Relaxed structures: Pnma Ca2GeO4(010) on P21 HfZrO4(10-2) [ferroelectric hafnia (210)]

1 cell of Ca2GeO4(010) on 1 of HfZrO4(10-2), with [001] along [010]; the film is strained by +0.1% and −3.4% in the plane and +1.7% along its normal. The learned potential PET-MAD placed the film on the substrate, for up to three pairs of terminations. DFT then relaxed up to 6 Å on each side of the interface, with the rest of the substrate held and the rest of the film rigid, and the same atoms of each slab alone.

The interface (24 Ca, 12 Ge, 16 Hf, 112 O and 16 Zr atoms), relaxed in r2SCAN+rVV10:
180
Lattice="5.0603 0 0 0 11.3616 0 0 0 53.76" pbc="T T F"
O 1.368 4.872 7.273
O 1.587 10.679 7.316
Zr 2.374 6.415 7.95
Hf 0.441 0.662 8.141
O 1.16 8.015 8.095
O 1.599 2.275 8.265
O 4.154 2.334 8.345
O 3.64 8.148 8.264
Zr 0.257 3.958 8.703
O 4.137 5.685 8.664
Hf 2.388 9.625 8.824
O 4.069 10.917 9.012
Hf 4.942 7.504 9.686
O 1.514 0.152 9.823
O 1.582 6.122 9.776
Zr 2.731 2.023 9.962
O 1.373 3.62 10.409
O 1.186 8.995 10.512
O 3.886 3.712 10.606
O 3.704 9.056 10.705
O 4.38 1.262 11.025
Zr 4.965 10.682 11.062
O 4.27 6.402 11.316
Hf 2.571 5.185 11.362
O 1.856 1.8 12.057
Hf 0.066 2.923 12.114
O 1.8 6.89 12.401
Zr 2.492 8.789 12.396
O 1.254 10.521 12.721
O 1.252 4.476 12.885
O 3.782 10.608 12.868
O 3.784 4.562 13.031
Zr 5.04 6.275 13.35
O 4.362 8.197 13.319
O 4.335 1.874 13.647
Hf 2.516 0.738 13.65
O 1.805 8.74 14.433
Hf 5.046 9.876 14.43
Zr 2.51 4.338 14.73
O 1.832 2.416 14.761
O 1.254 6.051 15.049
O 1.252 0.006 15.212
O 3.782 6.138 15.195
O 3.784 0.092 15.359
O 4.362 3.728 15.646
Zr 5.04 1.806 15.677
Hf 2.516 7.629 15.978
O 4.335 8.765 15.975
O 1.805 4.27 16.76
Hf 5.046 5.406 16.757
O 1.832 9.308 17.088
Zr 2.51 11.23 17.058
O 1.254 1.581 17.376
O 3.782 1.668 17.522
O 1.252 6.898 17.54
O 3.784 6.984 17.686
Zr 5.04 8.697 18.004
O 4.362 10.619 17.974
Hf 2.516 3.16 18.305
O 4.335 4.296 18.302
Hf 5.046 0.936 19.084
O 1.805 11.162 19.087
O 1.832 4.838 19.415
Zr 2.51 6.76 19.385
O 1.254 8.473 19.703
O 3.782 8.56 19.849
O 1.252 2.428 19.867
O 3.786 2.537 20.058
Zr 5.044 4.246 20.34
O 4.307 6.141 20.355
Hf 2.573 10.11 20.627
O 4.364 11.259 20.674
O 1.7 6.608 21.395
Hf 0.013 7.852 21.403
O 1.832 0.423 21.736
Zr 2.487 2.317 21.713
O 1.196 3.928 22.031
O 1.334 9.319 22.107
O 3.738 4.079 22.222
O 3.88 9.455 22.32
Zr 0.147 11.039 22.792
O 4.123 1.556 22.957
Hf 2.459 5.593 22.991
O 4.058 6.994 22.997
O 1.642 2.174 23.839
Hf 4.956 3.364 23.824
O 1.543 7.369 23.974
Zr 2.78 9.054 24.015
O 1.592 10.673 24.299
O 1.196 4.836 24.432
O 4.086 10.734 24.522
O 3.775 5.033 24.624
Hf 2.864 0.924 24.862
Zr 5.004 6.649 24.946
O 4.137 2.482 25.509
O 3.705 8.052 25.572
Ca 2.531 4.1 26.185
O 1.938 1.041 26.646
O 0.998 6.416 26.703
O 3.677 5.397 27.825
Ca 2.684 7.638 27.819
O 1.675 9.596 27.785
Ca 0.041 1.818 27.923
O 1.065 3.873 27.898
Ge 2.338 11.192 27.941
O 4.05 11.215 27.955
Ge 0.341 5.471 28.052
O 1.48 0.548 29.312
O 1.146 6.218 29.401
Ca 0.1 9.961 29.435
Ca 2.587 4.367 29.617
O 4.03 2.519 29.871
O 3.69 8.114 29.868
O 3.706 10.541 31.238
Ca 2.558 1.143 31.279
O 1.451 3.285 31.29
Ge 4.78 3.254 31.29
O 4.064 4.886 31.29
Ge 2.965 8.931 31.262
O 1.233 8.978 31.269
Ca 0.115 6.877 31.352
O 4.042 2.484 32.69
O 3.692 8.167 32.692
Ca 2.601 4.353 32.994
Ca 0.071 10.035 32.993
O 1.513 0.543 33.296
O 1.161 6.223 33.294
Ca 0.018 1.86 34.715
O 1.141 3.847 34.713
O 3.745 5.429 34.713
Ge 0.419 5.474 34.712
Ca 2.657 7.543 34.714
O 1.53 9.527 34.713
O 3.988 11.105 34.715
Ge 2.254 11.152 34.713
O 1.511 0.543 36.129
O 1.161 6.224 36.129
Ca 2.602 4.355 36.433
Ca 0.071 10.034 36.434
O 4.04 2.484 36.739
O 3.691 8.165 36.74
Ca 2.548 1.167 38.154
Ge 4.783 3.236 38.155
O 1.457 3.283 38.153
O 4.061 4.861 38.155
Ca 0.123 6.846 38.154
Ge 2.949 8.916 38.156
O 1.215 8.96 38.155
O 3.671 10.542 38.155
O 4.042 2.484 39.572
O 3.692 8.167 39.574
Ca 2.601 4.353 39.876
Ca 0.071 10.035 39.875
O 1.513 0.543 40.178
O 1.161 6.223 40.177
Ca 0.038 1.912 41.593
O 3.772 5.439 41.609
Ge 0.446 5.464 41.621
Ca 2.651 7.501 41.556
O 1.535 9.475 41.56
Ge 2.236 11.113 41.563
O 3.965 11.079 41.593
O 1.218 3.875 41.653
O 1.419 0.481 42.938
O 1.113 6.324 43.022
Ca 0.033 9.915 43.223
O 4.092 2.625 43.517
Ca 2.7 4.495 43.509
O 3.57 8.049 43.702
Ca 2.662 1.306 44.629
O 3.498 10.594 44.779
O 1.594 3.209 44.923
Ca 5.044 6.833 45.026
Ge 4.944 3.077 45.056
Ge 2.86 8.959 45.051
O 1.119 9.074 45.136
O 4.309 4.722 45.254
O 4.645 1.561 45.997
Ca 4.906 10.597 46.425
O 3.731 8.509 46.488

The strained slab of Pnma Ca2GeO4(010) alone (24 Ca, 12 Ge and 48 O atoms), relaxed in r2SCAN+rVV10:
84
Lattice="5.0603 0 0 0 11.3616 0 0 0 33.6" pbc="T T F"
Ca 2.372 3.789 6.799
O 1.199 5.876 6.751
O 2.114 1.454 7.237
O 1.78 9.659 7.977
O 3.648 5.299 8.095
Ge 0.331 5.42 8.189
Ca 2.512 7.544 8.204
Ge 2.418 11.304 8.183
O 4.127 11.169 8.318
O 0.975 3.787 8.451
Ca 0.132 1.709 8.602
O 1.04 6.332 9.536
O 1.565 0.393 9.722
Ca 0.172 9.879 9.724
Ca 2.567 4.459 10.008
O 3.64 8.057 10.209
O 3.955 2.54 10.293
Ca 2.571 1.108 11.645
O 1.436 3.307 11.641
Ge 2.978 8.923 11.612
O 1.242 8.95 11.627
O 3.752 10.511 11.578
Ge 4.766 3.274 11.671
O 4.061 4.911 11.673
Ca 0.122 6.881 11.682
O 4.044 2.475 13.054
O 3.693 8.158 13.056
Ca 2.603 4.344 13.358
Ca 0.072 10.026 13.357
O 1.515 0.534 13.66
O 1.162 6.214 13.659
Ca 0.02 1.851 15.079
O 1.142 3.838 15.077
O 3.747 5.42 15.078
Ge 0.421 5.465 15.076
Ca 2.658 7.535 15.078
O 1.531 9.518 15.077
Ge 2.255 11.143 15.077
O 3.989 11.096 15.079
O 1.512 0.534 16.493
O 1.163 6.215 16.493
Ca 2.603 4.346 16.797
Ca 0.073 10.025 16.799
O 4.042 2.475 17.103
O 3.693 8.155 17.104
Ca 2.549 1.158 18.518
Ge 4.784 3.227 18.519
O 1.458 3.274 18.517
O 4.062 4.852 18.52
Ca 0.124 6.837 18.518
Ge 2.95 8.907 18.52
O 1.216 8.951 18.519
O 3.672 10.533 18.519
O 4.044 2.475 19.936
O 3.693 8.158 19.938
Ca 2.603 4.344 20.24
Ca 0.072 10.026 20.239
O 1.515 0.534 20.542
O 1.162 6.214 20.541
Ca 2.652 7.492 21.92
O 1.537 9.466 21.924
Ge 2.237 11.104 21.927
Ca 0.04 1.903 21.957
O 1.22 3.866 22.017
O 3.773 5.43 21.973
Ge 0.448 5.455 21.985
O 3.966 11.07 21.957
O 1.42 0.472 23.302
O 1.114 6.315 23.386
Ca 0.035 9.906 23.587
O 4.093 2.616 23.881
Ca 2.701 4.486 23.873
O 3.571 8.04 24.067
Ca 2.663 1.296 24.993
O 3.499 10.585 25.143
O 1.595 3.2 25.287
Ge 4.945 3.068 25.421
Ca 5.045 6.824 25.39
Ge 2.862 8.95 25.415
O 1.12 9.065 25.5
O 4.31 4.713 25.618
O 4.646 1.552 26.361
Ca 4.907 10.588 26.789
O 3.732 8.5 26.852
